Relaxed structures: Fm-3m RbBr(110) on Fm-3m K2Se(111)

4 cells of RbBr(110) on 5 of K2Se(111), with [1-10] along [1-21]; the film is strained by −1.6% and −3.5% in the plane and +2.7% along its normal. The learned potential PET-MAD placed the film on the substrate, for up to three pairs of terminations. DFT then relaxed up to 6 Å on each side of the interface, with the rest of the substrate held and the rest of the film rigid, and the same atoms of each slab alone.

The interface (32 Br, 50 K, 32 Rb and 25 Se atoms), relaxed in r2SCAN+rVV10:
139
Lattice="0 9.3523 0 -13.4989 -4.6761 0 0 0 53.76" pbc="T T F"
K -10.801 -3.112 7.084
K -8.101 1.564 7.084
K -2.702 1.564 7.084
K -5.401 6.24 7.084
K -0.002 6.24 7.084
Se -8.099 -1.555 8.16
Se -10.799 3.121 8.16
Se -5.399 3.121 8.16
Se 0 3.121 8.16
Se -2.699 7.797 8.16
K -13.493 -4.668 9.291
K -10.794 0.008 9.291
K -5.394 0.008 9.291
K -8.094 4.685 9.291
K -2.694 4.685 9.291
K -8.099 -1.559 11.479
K -10.799 3.117 11.479
K -5.4 3.117 11.479
K 0 3.117 11.479
K -2.7 7.794 11.479
Se -10.799 0 12.581
Se -5.4 0 12.581
Se 0 0 12.581
Se -8.099 4.676 12.581
Se -2.7 4.676 12.581
K -10.799 -3.117 13.683
K -8.099 1.559 13.683
K -2.7 1.559 13.683
K -5.4 6.235 13.683
K 0 6.235 13.683
K -10.799 0 15.888
K -5.4 0 15.888
K 0 0 15.888
K -8.099 4.676 15.888
K -2.7 4.676 15.888
Se -10.799 -3.117 16.99
Se -8.099 1.559 16.99
Se -2.7 1.559 16.99
Se -5.4 6.235 16.99
Se 0 6.235 16.99
K -8.099 -1.559 18.092
K -10.799 3.117 18.092
K -5.4 3.117 18.092
K 0 3.117 18.092
K -2.7 7.794 18.092
K -10.799 -3.117 20.297
K -8.099 1.559 20.297
K -2.7 1.559 20.297
K -5.4 6.235 20.297
K 0 6.235 20.297
Se -8.099 -1.559 21.399
Se -10.799 3.117 21.399
Se -5.4 3.117 21.399
Se 0 3.117 21.399
Se -2.7 7.794 21.399
K -13.481 4.671 22.448
K -8.106 4.672 22.395
K -10.809 -0.01 22.515
K -5.34 0.007 22.542
K -2.762 4.685 22.547
K -10.787 2.973 24.612
K -8.01 -1.458 24.688
K -5.431 3.053 24.706
K -0.102 3.195 24.712
K -2.66 7.755 24.736
Se -8.201 4.61 25.57
Se -13.326 4.614 25.668
Se -5.18 0.008 25.972
Se -10.838 0.052 25.974
Se -2.953 4.672 25.953
K -10.731 -3.106 26.369
K -5.91 6.193 26.974
K -7.913 1.516 27.063
K -2.174 1.483 27.066
K -0.292 6.175 27.089
Rb -10.992 3.691 29.123
Rb -4.093 3.768 29.224
Br -7.635 -1.123 29.284
Rb -10.934 -0.852 29.31
Rb -4.309 -0.864 29.272
Br -0.738 3.597 29.356
Br -7.482 3.641 29.472
Br -0.962 8.336 29.46
Br -10.957 -3.35 31.673
Br -10.965 1.433 31.724
Br -4.183 1.401 31.734
Br -4.236 6.055 31.711
Rb -7.566 1.285 31.775
Rb -0.81 1.327 31.804
Rb -7.603 5.997 31.785
Rb -0.864 5.982 31.789
Rb -10.962 -0.996 34.253
Br -7.587 -0.996 34.253
Rb -4.212 -0.996 34.253
Rb -10.962 3.68 34.253
Br -7.587 3.68 34.253
Rb -4.212 3.68 34.253
Br -0.838 3.68 34.253
Br -0.838 8.356 34.253
Br -10.962 -3.334 36.742
Br -10.962 1.342 36.742
Rb -7.587 1.342 36.742
Br -4.212 1.342 36.742
Rb -0.838 1.342 36.742
Rb -7.587 6.018 36.742
Br -4.212 6.018 36.742
Rb -0.838 6.018 36.742
Rb -10.962 -0.996 39.231
Br -7.587 -0.996 39.231
Rb -4.212 -0.996 39.231
Rb -10.962 3.68 39.231
Br -7.587 3.68 39.231
Rb -4.212 3.68 39.231
Br -0.838 3.68 39.231
Br -0.838 8.356 39.231
Br -10.962 -3.334 41.72
Br -10.962 1.342 41.72
Rb -7.587 1.342 41.72
Br -4.212 1.342 41.72
Rb -0.838 1.342 41.72
Rb -7.587 6.018 41.72
Br -4.212 6.018 41.72
Rb -0.838 6.018 41.72
Rb -10.954 -0.995 44.242
Br -7.579 -0.993 44.246
Rb -4.205 -0.995 44.242
Rb -10.954 3.681 44.242
Br -7.579 3.683 44.246
Rb -4.205 3.681 44.242
Br -0.83 3.683 44.246
Br -0.83 8.359 44.246
Rb -7.59 1.342 46.641
Rb -0.84 1.342 46.641
Rb -7.59 6.018 46.641
Rb -0.84 6.018 46.641
Br -10.963 -3.329 46.662
Br -10.963 1.347 46.662
Br -4.213 1.347 46.662
Br -4.213 6.023 46.662

The strained slab of Fm-3m RbBr(110) alone (32 Br and 32 Rb atoms), relaxed in r2SCAN+rVV10:
64
Lattice="0 9.3523 0 -13.4989 -4.6761 0 0 0 30.72" pbc="T T F"
Rb -10.968 -0.999 6.705
Br -7.591 -0.999 6.686
Rb -4.218 -0.999 6.705
Rb -10.968 3.677 6.705
Br -7.591 3.677 6.686
Rb -4.218 3.677 6.705
Br -0.842 3.677 6.686
Br -0.842 8.353 6.686
Br -10.962 -3.334 9.099
Br -10.962 1.342 9.099
Rb -7.587 1.336 9.103
Br -4.213 1.342 9.099
Rb -0.837 1.336 9.103
Rb -7.587 6.012 9.103
Br -4.213 6.018 9.099
Rb -0.837 6.012 9.103
Rb -10.964 -1.001 11.625
Br -7.589 -1.001 11.625
Rb -4.215 -1.001 11.625
Rb -10.964 3.675 11.625
Br -7.589 3.675 11.625
Rb -4.215 3.675 11.625
Br -0.84 3.675 11.625
Br -0.84 8.352 11.625
Br -10.964 -3.339 14.114
Br -10.964 1.337 14.114
Rb -7.589 1.337 14.114
Br -4.215 1.337 14.114
Rb -0.84 1.337 14.114
Rb -7.589 6.013 14.114
Br -4.215 6.013 14.114
Rb -0.84 6.013 14.114
Rb -10.964 -1.001 16.603
Br -7.589 -1.001 16.603
Rb -4.215 -1.001 16.603
Rb -10.964 3.675 16.603
Br -7.589 3.675 16.603
Rb -4.215 3.675 16.603
Br -0.84 3.675 16.603
Br -0.84 8.352 16.603
Br -10.964 -3.339 19.092
Br -10.964 1.337 19.092
Rb -7.589 1.337 19.092
Br -4.215 1.337 19.092
Rb -0.84 1.337 19.092
Rb -7.589 6.013 19.092
Br -4.215 6.013 19.092
Rb -0.84 6.013 19.092
Rb -10.956 -1 21.614
Br -7.582 -0.998 21.617
Rb -4.207 -1 21.614
Rb -10.956 3.677 21.614
Br -7.582 3.678 21.617
Rb -4.207 3.677 21.614
Br -0.832 3.678 21.617
Br -0.832 8.354 21.617
Br -10.965 -3.334 24.034
Br -10.965 1.342 24.034
Rb -7.592 1.337 24.012
Br -4.215 1.342 24.034
Rb -0.842 1.337 24.012
Rb -7.592 6.014 24.012
Br -4.215 6.018 24.034
Rb -0.842 6.014 24.012
